Relaxed structures from a DFT study of these cases:
- butyl(dimethylamino)dimethylsilane adsorbed on amorphous Al2O3 with 7.2 OH per nm²
- the reaction O-H* + SiMe2(nBu)(NMe2) → O-SiMe2(nBu)* + HNMe2 (SiMe2(nBu)(NMe2) = butyl(dimethylamino)dimethylsilane) on amorphous Al2O3 with 7.2 OH per nm²
- the reaction SiMe2(nBu)(NMe2) → SiMe2(nBu)* + NMe2* (SiMe2(nBu)(NMe2) = butyl(dimethylamino)dimethylsilane) on amorphous Al2O3 with 7.2 OH per nm²

They can include metastable forms and reference structures, such as a clean host or a free molecule. Learned potentials proposed many of the starting structures, and made any amorphous part.

A slab (Al72C8H49NO122Si), relaxed in r2SCAN+rVV10 with the first 104 atoms held:
253
Lattice="14.9465 0 0 -0.4733 14.8365 0 0 0 35" pbc="T T F"
H 10.179 3.767 6
H 2.469 11.185 6
H 1.038 0.044 6.198
H 8.275 7.462 6.198
H 3.041 3.541 6.731
H 10.277 10.959 6.731
O 0.355 0.411 6.761
O 10.582 3.503 6.828
O 7.592 7.829 6.761
O 2.872 10.921 6.828
H 12.92 3.476 7.071
H 5.21 10.894 7.071
O 3.419 3.941 7.52
O 10.655 11.36 7.52
H 5.532 0.909 7.611
H 12.769 8.327 7.611
O 12.959 4.206 7.703
H 6.51 6.627 7.696
O 5.249 11.624 7.703
H 13.746 14.045 7.696
O 0.908 3.279 7.923
O 9.609 5.759 7.856
O 8.144 10.697 7.923
O 1.899 13.177 7.856
O 2.869 1.349 8.008
O 5.553 1.782 8.013
O 10.106 8.767 8.008
O 12.79 9.2 8.013
O 9.796 0.95 8.106
Al 0.861 1.464 8.097
Al 9.611 2.621 8.104
O 7.967 3.343 8.13
Al 11.228 4.802 8.081
O 2.086 8.368 8.106
Al 8.097 8.882 8.097
Al 1.901 10.039 8.104
O 0.257 10.761 8.13
Al 3.518 12.22 8.081
O 6.422 5.827 8.281
O 13.659 13.245 8.281
Al 8.092 5.105 8.485
Al 0.382 12.523 8.485
Al 4.02 2.601 8.626
O 11.853 6.381 8.639
Al 11.257 10.019 8.626
O 4.143 13.8 8.639
O 14.058 1.818 8.656
O 6.348 9.236 8.656
Al 2.06 4.405 8.78
Al 10.14 7.227 8.85
Al 9.296 11.824 8.78
Al 2.43 14.646 8.85
Al 14.329 3.702 8.858
Al 6.62 11.12 8.858
O 3.364 5.818 9.201
O 10.6 13.236 9.201
Al 6.812 2.434 9.336
O 10.482 3.667 9.326
Al 14.048 9.853 9.336
O 2.772 11.086 9.326
Al 10.332 0.011 9.432
O 1.192 0.202 9.424
Al 2.622 7.429 9.432
O 8.428 7.62 9.424
O 5.396 3.583 9.509
O 0.506 5.039 9.528
Al 5.085 5.312 9.5
O 12.633 11.001 9.509
O 7.743 12.458 9.528
Al 12.322 12.73 9.5
O 2.82 3.28 9.972
O 10.057 10.698 9.972
Al 12.64 7.015 10.114
Al 4.93 14.433 10.114
O 6.635 0.832 10.174
Al 13.199 1.684 10.16
O 8.344 5.219 10.245
O 13.872 8.251 10.174
Al 5.489 9.102 10.16
O 0.634 12.638 10.245
O 11.574 0.961 10.329
O 3.864 8.38 10.329
O 13.266 3.426 10.36
O 5.556 10.844 10.36
O 3.74 0.205 10.503
O 10.977 7.623 10.503
O 8.234 2.634 10.619
O 0.524 10.052 10.619
Al 7.493 6.852 10.739
O 1.411 7.275 10.674
Al -0.216 14.27 10.739
O 8.648 14.694 10.674
Al 9.451 3.925 10.782
Al 1.741 11.344 10.782
O 5.783 6.028 10.955
O 13.02 13.446 10.955
O 13.334 5.786 11.122
O 5.624 13.205 11.122
Al 0.322 5.853 11.183
Al 7.559 13.271 11.183
O 14.385 0.993 11.252
O 6.675 8.411 11.252
Al 7.978 1.094 11.604
Al 0.268 8.512 11.604
Al 2.661 3.529 11.646
Al 9.885 10.979 11.644
Al 12.51 4.329 11.699
Al 4.806 11.742 11.714
O 3.001 11.912 11.942
O 10.706 4.455 11.957
Al 2.931 0.381 12.085
Al 11.049 0.92 12.084
Al 10.18 7.835 12.089
Al 3.345 8.347 12.079
O 1.121 4.364 12.184
O 8.629 6.922 12.201
O 8.358 11.814 12.207
O 0.899 14.345 12.207
O 3.993 4.327 12.509
O 11.239 11.762 12.494
O 9.547 1.705 12.563
O 2.833 2.069 12.576
O 0.145 6.92 12.622
O 1.848 9.128 12.569
O 4.658 9.467 12.646
O 10.055 9.525 12.583
O 7.385 14.339 12.622
O 6.596 1.674 12.747
O 12.364 2.047 12.668
Al 5.18 5.743 12.684
Al 12.419 13.171 12.689
O 13.897 9.127 12.783
Al 13.954 1.242 12.898
Al 6.24 8.654 12.903
O 3.726 6.92 13.053
O 10.957 14.342 13.068
O 11.398 7.22 13.171
O 3.621 14.522 13.216
O 6.63 4.743 13.319
O 13.903 12.199 13.324
O 12.698 4.522 13.511
O 6.237 7.052 13.525
O 5.032 11.951 13.506
O 13.46 14.488 13.53
Al 7.82 6.261 13.687
Al 0.106 13.708 13.705
Al 5.406 0.737 13.769
Al 6.621 3.079 13.822
Al 10.826 4.83 13.812
Al 12.67 8.228 13.782
Al 13.912 10.544 13.845
Al 3.25 12.421 13.817
Al 0.672 3.863 13.862
Al 7.883 11.307 13.892
O 14.5 2.5 13.981
O 6.811 9.918 13.952
Al 10.906 10.852 14.034
Al 3.667 3.434 14.058
Al 9.469 2.04 14.307
O 9.096 5.123 14.321
Al 0.347 6.906 14.328
Al 1.81 9.526 14.306
Al 7.56 14.282 14.322
Al 4.853 10.286 14.413
O 1.462 12.655 14.375
O 5.036 2.415 14.503
Al 12.555 2.788 14.474
O 10.793 3.149 14.546
O 12.311 9.893 14.5
O 3.101 10.671 14.525
H 8.669 4.226 14.643
H 1.075 11.735 14.665
O 8.051 2.892 14.794
O 2.04 3.14 14.774
O 0.105 5.223 14.798
O 0.398 10.387 14.808
O 9.284 10.571 14.781
O 1.279 0.065 14.91
O 9.498 0.327 14.869
O 3.964 5.087 14.911
Al 3.517 7.011 14.917
O 13.625 7.232 14.923
O 8.59 7.435 14.876
O 1.799 7.783 14.877
O 11.223 12.506 14.899
O 7.369 12.639 14.908
Al 10.736 14.394 14.942
O 5.93 14.676 14.925
Al 13.162 5.451 15.076
O 4.597 8.555 15.122
O 12.326 1.095 15.195
O 11.378 5.751 15.32
O 3.714 13.216 15.458
Al 1.45 1.665 15.61
Al 8.75 9.049 15.551
Al 5.519 12.952 15.578
Al 9.879 6.541 15.849
O 13.103 3.814 15.939
H 4.009 5.056 15.883
H 11.321 12.431 15.863
Al 2.12 13.956 15.851
H 12.865 0.914 15.974
H 4.947 8.45 16.015
O 5.433 11.135 15.958
O 10.265 8.329 16.304
H 6.217 10.671 16.324
O 2.935 0.922 16.365
H 13.896 3.417 16.359
O 3.631 6.709 16.679
O 7.509 9.454 16.698
O 10.785 14.047 16.693
O 0.24 2.179 16.754
H 3.641 1.302 16.883
H 7.929 0.082 17
H 5.598 0.604 16.95
H 10.869 8.662 16.966
O 9.189 5.915 17.292
H 3.06 7.204 17.265
O 1.438 13.342 17.315
H 8.017 13.27 17.327
H 10.513 14.727 17.308
H 7.358 8.825 17.407
H 1.192 12.419 17.373
H 9.314 4.998 17.534
N 5.91 13.575 17.549
H 0.249 1.787 17.629
C 7.324 14.046 17.642
C 5.045 14.763 17.802
H 4.032 10.781 17.868
H 4.012 14.441 17.938
H 7.594 11.126 18.173
H 3.191 12.213 18.458
H 5.846 0.452 18.702
C 3.993 11.503 18.681
H 7.564 14.352 18.666
Si 5.596 12.398 18.935
C 7.11 11.324 19.132
H 8.653 9.064 19.173
H 6.131 9.396 19.193
H 3.733 10.989 19.611
H 7.835 11.888 19.732
C 6.817 9.984 19.817
H 7.181 7.197 19.976
C 8.076 9.168 20.099
C 5.43 13.4 20.51
H 4.486 13.943 20.575
C 7.775 7.791 20.674
H 6.247 14.107 20.672
H 8.714 9.733 20.787
H 6.281 10.14 20.762
H 8.691 7.235 20.876
H 5.454 12.693 21.345
H 7.214 7.872 21.609

A slab (Al72C8H49NO122Si), relaxed in r2SCAN+rVV10 with the first 104 atoms held:
253
Lattice="14.9465 0 0 -0.4733 14.8365 0 0 0 35" pbc="T T F"
H 10.179 3.767 6
H 2.469 11.185 6
H 1.038 0.044 6.198
H 8.275 7.462 6.198
H 3.041 3.541 6.731
H 10.277 10.959 6.731
O 0.355 0.411 6.761
O 10.582 3.503 6.828
O 7.592 7.829 6.761
O 2.872 10.921 6.828
H 12.92 3.476 7.071
H 5.21 10.894 7.071
O 3.419 3.941 7.52
O 10.655 11.36 7.52
H 5.532 0.909 7.611
H 12.769 8.327 7.611
O 12.959 4.206 7.703
H 6.51 6.627 7.696
O 5.249 11.624 7.703
H 13.746 14.045 7.696
O 0.908 3.279 7.923
O 9.609 5.759 7.856
O 8.144 10.697 7.923
O 1.899 13.177 7.856
O 2.869 1.349 8.008
O 5.553 1.782 8.013
O 10.106 8.767 8.008
O 12.79 9.2 8.013
O 9.796 0.95 8.106
Al 0.861 1.464 8.097
Al 9.611 2.621 8.104
O 7.967 3.343 8.13
Al 11.228 4.802 8.081
O 2.086 8.368 8.106
Al 8.097 8.882 8.097
Al 1.901 10.039 8.104
O 0.257 10.761 8.13
Al 3.518 12.22 8.081
O 6.422 5.827 8.281
O 13.659 13.245 8.281
Al 8.092 5.105 8.485
Al 0.382 12.523 8.485
Al 4.02 2.601 8.626
O 11.853 6.381 8.639
Al 11.257 10.019 8.626
O 4.143 13.8 8.639
O 14.058 1.818 8.656
O 6.348 9.236 8.656
Al 2.06 4.405 8.78
Al 10.14 7.227 8.85
Al 9.296 11.824 8.78
Al 2.43 14.646 8.85
Al 14.329 3.702 8.858
Al 6.62 11.12 8.858
O 3.364 5.818 9.201
O 10.6 13.236 9.201
Al 6.812 2.434 9.336
O 10.482 3.667 9.326
Al 14.048 9.853 9.336
O 2.772 11.086 9.326
Al 10.332 0.011 9.432
O 1.192 0.202 9.424
Al 2.622 7.429 9.432
O 8.428 7.62 9.424
O 5.396 3.583 9.509
O 0.506 5.039 9.528
Al 5.085 5.312 9.5
O 12.633 11.001 9.509
O 7.743 12.458 9.528
Al 12.322 12.73 9.5
O 2.82 3.28 9.972
O 10.057 10.698 9.972
Al 12.64 7.015 10.114
Al 4.93 14.433 10.114
O 6.635 0.832 10.174
Al 13.199 1.684 10.16
O 8.344 5.219 10.245
O 13.872 8.251 10.174
Al 5.489 9.102 10.16
O 0.634 12.638 10.245
O 11.574 0.961 10.329
O 3.864 8.38 10.329
O 13.266 3.426 10.36
O 5.556 10.844 10.36
O 3.74 0.205 10.503
O 10.977 7.623 10.503
O 8.234 2.634 10.619
O 0.524 10.052 10.619
Al 7.493 6.852 10.739
O 1.411 7.275 10.674
Al -0.216 14.27 10.739
O 8.648 14.694 10.674
Al 9.451 3.925 10.782
Al 1.741 11.344 10.782
O 5.783 6.028 10.955
O 13.02 13.446 10.955
O 13.334 5.786 11.122
O 5.624 13.205 11.122
Al 0.322 5.853 11.183
Al 7.559 13.271 11.183
O 14.385 0.993 11.252
O 6.675 8.411 11.252
Al 7.978 1.094 11.604
Al 0.268 8.512 11.604
Al 2.664 3.532 11.645
Al 9.881 10.98 11.643
Al 12.512 4.326 11.697
Al 4.805 11.745 11.706
O 3.002 11.916 11.935
O 10.706 4.459 11.954
Al 2.937 0.383 12.088
Al 11.049 0.923 12.081
Al 10.178 7.836 12.088
Al 3.341 8.343 12.077
O 1.127 4.365 12.19
O 8.622 6.929 12.214
O 8.353 11.812 12.215
O 0.902 14.352 12.21
O 4.001 4.325 12.506
O 11.239 11.758 12.486
O 9.546 1.704 12.565
O 2.841 2.073 12.578
O 0.14 6.92 12.618
O 1.847 9.129 12.563
O 4.657 9.454 12.648
O 10.054 9.526 12.584
O 7.382 14.335 12.629
O 12.361 2.054 12.656
Al 5.178 5.744 12.682
Al 12.422 13.166 12.686
O 6.604 1.672 12.756
O 13.894 9.126 12.784
Al 13.949 1.242 12.897
Al 6.244 8.655 12.902
O 3.718 6.913 13.047
O 10.964 14.342 13.057
O 11.389 7.219 13.177
O 3.634 14.525 13.214
O 6.627 4.747 13.334
O 13.905 12.199 13.323
O 12.699 4.527 13.508
O 6.228 7.055 13.526
O 5.036 11.941 13.489
O 13.46 14.488 13.53
Al 7.811 6.27 13.703
Al 0.109 13.714 13.709
Al 5.419 0.731 13.781
Al 6.627 3.08 13.827
Al 10.831 4.837 13.807
Al 12.667 8.226 13.781
Al 13.909 10.545 13.845
Al 3.261 12.424 13.808
Al 0.678 3.854 13.869
Al 7.875 11.304 13.903
O 14.487 2.511 13.968
O 6.804 9.912 13.965
Al 10.899 10.844 14.026
Al 3.665 3.427 14.05
Al 9.475 2.041 14.309
O 9.102 5.137 14.321
Al 0.341 6.905 14.322
Al 1.805 9.529 14.299
Al 7.564 14.281 14.331
Al 4.841 10.28 14.4
O 1.471 12.659 14.363
O 5.038 2.415 14.499
Al 12.561 2.797 14.464
O 10.795 3.156 14.541
O 12.307 9.891 14.499
O 3.094 10.676 14.514
H 8.682 4.245 14.654
H 1.084 11.743 14.656
O 8.055 2.89 14.803
O 2.045 3.123 14.781
O 0.11 5.222 14.797
O 0.396 10.39 14.807
O 9.279 10.565 14.786
O 1.278 0.061 14.925
O 9.515 0.318 14.864
O 3.926 5.089 14.91
Al 3.493 7.005 14.907
O 13.623 7.23 14.921
O 8.555 7.432 14.929
O 1.783 7.788 14.866
O 11.22 12.497 14.88
O 7.364 12.641 14.927
Al 10.762 14.393 14.926
O 5.942 14.689 14.966
Al 13.167 5.449 15.076
O 4.568 8.547 15.125
O 12.332 1.106 15.175
O 11.387 5.748 15.318
O 3.726 13.216 15.449
Al 1.491 1.648 15.641
Al 8.756 9.056 15.593
Al 5.526 12.963 15.609
Al 9.887 6.535 15.844
H 11.334 12.432 15.844
H 12.874 0.911 15.949
O 13.109 3.814 15.94
H 3.939 5.042 15.883
O 5.408 11.123 15.946
Al 2.123 13.934 15.854
H 4.788 8.496 16.064
O 10.291 8.32 16.285
H 6.201 10.667 16.296
O 2.969 0.88 16.382
H 13.905 3.417 16.354
H 5.718 1.535 16.706
H 5.624 4.162 16.748
O 3.552 6.733 16.68
O 10.883 14.047 16.673
H 3.751 1.257 16.791
O 0.275 2.183 16.769
O 7.585 9.515 16.795
H 10.928 8.655 16.915
H 8.892 0.378 17.016
H 2.877 7.156 17.21
O 9.242 5.84 17.28
O 1.422 13.287 17.29
H 10.61 14.71 17.304
H 7.345 8.833 17.427
H 1.236 12.351 17.356
H 7.783 12.395 17.456
H 0.236 1.757 17.627
H 9.596 5 17.572
N 5.863 13.315 17.662
C 5.8 1.532 17.796
C 5.565 4.082 17.841
H 7.4 2.991 17.859
H 4.2 12.005 17.852
C 8.636 0.364 18.075
H 4.508 3.913 18.089
H 5.427 6.212 18.15
H 6.516 11.337 18.09
C 6.915 12.346 18.112
H 4.799 1.429 18.239
H 7.087 5.58 18.206
H 3.819 13.687 18.202
C 6.39 2.872 18.265
C 4.576 12.913 18.321
Si 6.829 0.093 18.391
H 8.914 1.332 18.5
C 6.048 5.377 18.478
H 8.769 14.434 18.56
H 7.226 12.551 19.14
H 6.487 2.877 19.357
H 4.737 12.73 19.385
H 5.986 5.313 19.569
C 6.098 14.824 20.244
H 5.516 0.014 20.521
H 7.047 0.863 20.694
H 6.548 13.947 20.711

A slab (Al72C8H49NO122Si), relaxed in r2SCAN+rVV10 with the first 104 atoms held:
253
Lattice="14.9465 0 0 -0.4733 14.8365 0 0 0 35" pbc="T T F"
H 10.179 3.767 6
H 2.469 11.185 6
H 1.038 0.044 6.198
H 8.275 7.462 6.198
H 3.041 3.541 6.731
H 10.277 10.959 6.731
O 0.355 0.411 6.761
O 10.582 3.503 6.828
O 7.592 7.829 6.761
O 2.872 10.921 6.828
H 12.92 3.476 7.071
H 5.21 10.894 7.071
O 3.419 3.941 7.52
O 10.655 11.36 7.52
H 5.532 0.909 7.611
H 12.769 8.327 7.611
O 12.959 4.206 7.703
H 6.51 6.627 7.696
O 5.249 11.624 7.703
H 13.746 14.045 7.696
O 0.908 3.279 7.923
O 9.609 5.759 7.856
O 8.144 10.697 7.923
O 1.899 13.177 7.856
O 2.869 1.349 8.008
O 5.553 1.782 8.013
O 10.106 8.767 8.008
O 12.79 9.2 8.013
O 9.796 0.95 8.106
Al 0.861 1.464 8.097
Al 9.611 2.621 8.104
O 7.967 3.343 8.13
Al 11.228 4.802 8.081
O 2.086 8.368 8.106
Al 8.097 8.882 8.097
Al 1.901 10.039 8.104
O 0.257 10.761 8.13
Al 3.518 12.22 8.081
O 6.422 5.827 8.281
O 13.659 13.245 8.281
Al 8.092 5.105 8.485
Al 0.382 12.523 8.485
Al 4.02 2.601 8.626
O 11.853 6.381 8.639
Al 11.257 10.019 8.626
O 4.143 13.8 8.639
O 14.058 1.818 8.656
O 6.348 9.236 8.656
Al 2.06 4.405 8.78
Al 10.14 7.227 8.85
Al 9.296 11.824 8.78
Al 2.43 14.646 8.85
Al 14.329 3.702 8.858
Al 6.62 11.12 8.858
O 3.364 5.818 9.201
O 10.6 13.236 9.201
Al 6.812 2.434 9.336
O 10.482 3.667 9.326
Al 14.048 9.853 9.336
O 2.772 11.086 9.326
Al 10.332 0.011 9.432
O 1.192 0.202 9.424
Al 2.622 7.429 9.432
O 8.428 7.62 9.424
O 5.396 3.583 9.509
O 0.506 5.039 9.528
Al 5.085 5.312 9.5
O 12.633 11.001 9.509
O 7.743 12.458 9.528
Al 12.322 12.73 9.5
O 2.82 3.28 9.972
O 10.057 10.698 9.972
Al 12.64 7.015 10.114
Al 4.93 14.433 10.114
O 6.635 0.832 10.174
Al 13.199 1.684 10.16
O 8.344 5.219 10.245
O 13.872 8.251 10.174
Al 5.489 9.102 10.16
O 0.634 12.638 10.245
O 11.574 0.961 10.329
O 3.864 8.38 10.329
O 13.266 3.426 10.36
O 5.556 10.844 10.36
O 3.74 0.205 10.503
O 10.977 7.623 10.503
O 8.234 2.634 10.619
O 0.524 10.052 10.619
Al 7.493 6.852 10.739
O 1.411 7.275 10.674
Al -0.216 14.27 10.739
O 8.648 14.694 10.674
Al 9.451 3.925 10.782
Al 1.741 11.344 10.782
O 5.783 6.028 10.955
O 13.02 13.446 10.955
O 13.334 5.786 11.122
O 5.624 13.205 11.122
Al 0.322 5.853 11.183
Al 7.559 13.271 11.183
O 14.385 0.993 11.252
O 6.675 8.411 11.252
Al 7.978 1.094 11.604
Al 0.268 8.512 11.604
Al 2.669 3.563 11.642
Al 9.898 10.976 11.641
Al 12.506 4.331 11.703
Al 4.803 11.746 11.702
O 10.703 4.452 11.955
O 2.999 11.876 11.953
Al 2.944 0.419 12.091
Al 11.052 0.91 12.078
Al 10.181 7.834 12.09
Al 3.342 8.336 12.085
O 1.135 4.374 12.2
O 8.616 6.958 12.212
O 8.361 11.796 12.193
O 0.914 14.358 12.207
O 4.021 4.334 12.506
O 11.241 11.758 12.498
O 9.55 1.698 12.567
O 2.831 2.112 12.582
O 0.146 6.918 12.617
O 1.842 9.119 12.568
O 10.063 9.526 12.58
O 7.381 14.338 12.619
O 12.354 2.029 12.666
Al 5.193 5.759 12.683
O 4.655 9.45 12.671
Al 12.425 13.162 12.689
O 6.68 1.692 12.814
O 13.88 9.112 12.773
Al 13.953 1.234 12.897
Al 6.254 8.649 12.901
O 3.722 6.914 13.064
O 10.948 14.332 13.068
O 11.385 7.204 13.18
O 3.687 14.633 13.171
O 6.656 4.772 13.315
O 13.885 12.183 13.319
O 12.698 4.52 13.509
O 6.236 7.056 13.526
O 4.991 11.944 13.511
O 13.466 14.479 13.528
Al 7.849 6.302 13.733
Al 0.116 13.708 13.707
Al 5.43 0.784 13.806
Al 6.61 3.134 13.805
Al 10.816 4.872 13.826
Al 12.666 8.203 13.792
Al 13.888 10.527 13.833
Al 3.125 12.261 13.814
Al 0.686 3.824 13.881
Al 7.923 11.248 13.874
O 14.474 2.509 13.952
Al 3.651 3.416 14.043
O 6.769 9.929 13.96
Al 10.908 10.837 14.037
Al 9.522 2.042 14.296
Al 0.341 6.868 14.32
Al 1.771 9.47 14.311
O 1.401 12.569 14.316
Al 7.576 14.281 14.321
O 9.156 5.252 14.366
O 5.068 2.462 14.498
Al 12.564 2.795 14.454
O 10.799 3.17 14.549
O 12.305 9.873 14.502
Al 4.855 10.197 14.464
O 3.093 10.58 14.544
H 0.977 11.666 14.642
O 8.096 2.988 14.804
O 2.051 3.093 14.803
H 8.501 3.939 14.833
O 0.116 5.194 14.804
O 0.369 10.346 14.806
O 9.297 10.544 14.787
O 7.344 12.613 14.802
O 1.331 0.038 14.913
O 9.479 0.346 14.886
O 3.906 5.073 14.916
Al 3.491 6.973 14.93
O 13.637 7.214 14.92
O 1.782 7.75 14.873
O 11.206 12.498 14.907
Al 10.743 14.388 14.935
O 5.926 14.635 14.935
O 8.472 7.493 14.996
Al 13.17 5.428 15.093
Al 5.452 12.846 15.094
O 12.301 1.091 15.174
O 4.6 8.498 15.185
O 11.424 5.745 15.349
O 3.68 13.172 15.325
Al 1.568 1.607 15.698
Al 8.785 9.075 15.693
Al 9.837 6.468 15.785
O 13.125 3.777 15.942
H 3.889 4.999 15.887
O 5.409 11.205 15.946
H 11.247 12.43 15.877
Al 2.17 13.958 15.87
H 12.623 0.986 16.077
H 4.878 8.399 16.104
H 13.931 3.384 16.339
O 10.301 8.275 16.297
H 6.23 10.833 16.34
O 3.028 0.847 16.429
O 3.513 6.693 16.703
O 10.794 14.086 16.693
O 0.338 2.173 16.795
O 7.638 9.719 16.83
H 6.937 4.862 16.925
H 10.956 8.54 16.942
H 5.856 2.641 17.004
H 2.854 7.151 17.223
H 3.508 1.025 17.327
H 5.22 5.05 17.274
O 9.276 5.783 17.274
H 1.492 12.253 17.342
O 1.495 13.207 17.269
H 10.222 14.578 17.279
H 7.349 9.152 17.548
H 0.168 1.661 17.588
H 9.756 5.015 17.584
C 6.163 4.672 17.678
H 6.011 0.425 17.828
H 7.37 7.124 17.811
C 6.055 3.165 17.948
H 2.724 3.584 17.914
H 5.629 7.338 18.142
H 4.386 13.953 18.156
H 7.02 2.784 18.305
C 5.284 0.047 18.549
C 6.582 6.994 18.556
N 4.209 1.025 18.746
C 3.186 3.757 18.891
H 3.454 4.815 18.929
C 6.496 5.515 18.904
Si 4.696 2.687 19.146
H 2.251 14.419 19.137
H 7.449 5.181 19.327
H 6.824 7.602 19.432
H 5.331 14.642 19.486
C 3.164 0.462 19.615
H 2.419 3.583 19.649
H 5.732 5.369 19.677
H 2.374 1.198 19.769
H 3.563 0.175 20.596
C 5.252 2.723 20.933
H 6.094 2.044 21.093
H 5.578 3.719 21.238
H 4.447 2.418 21.606
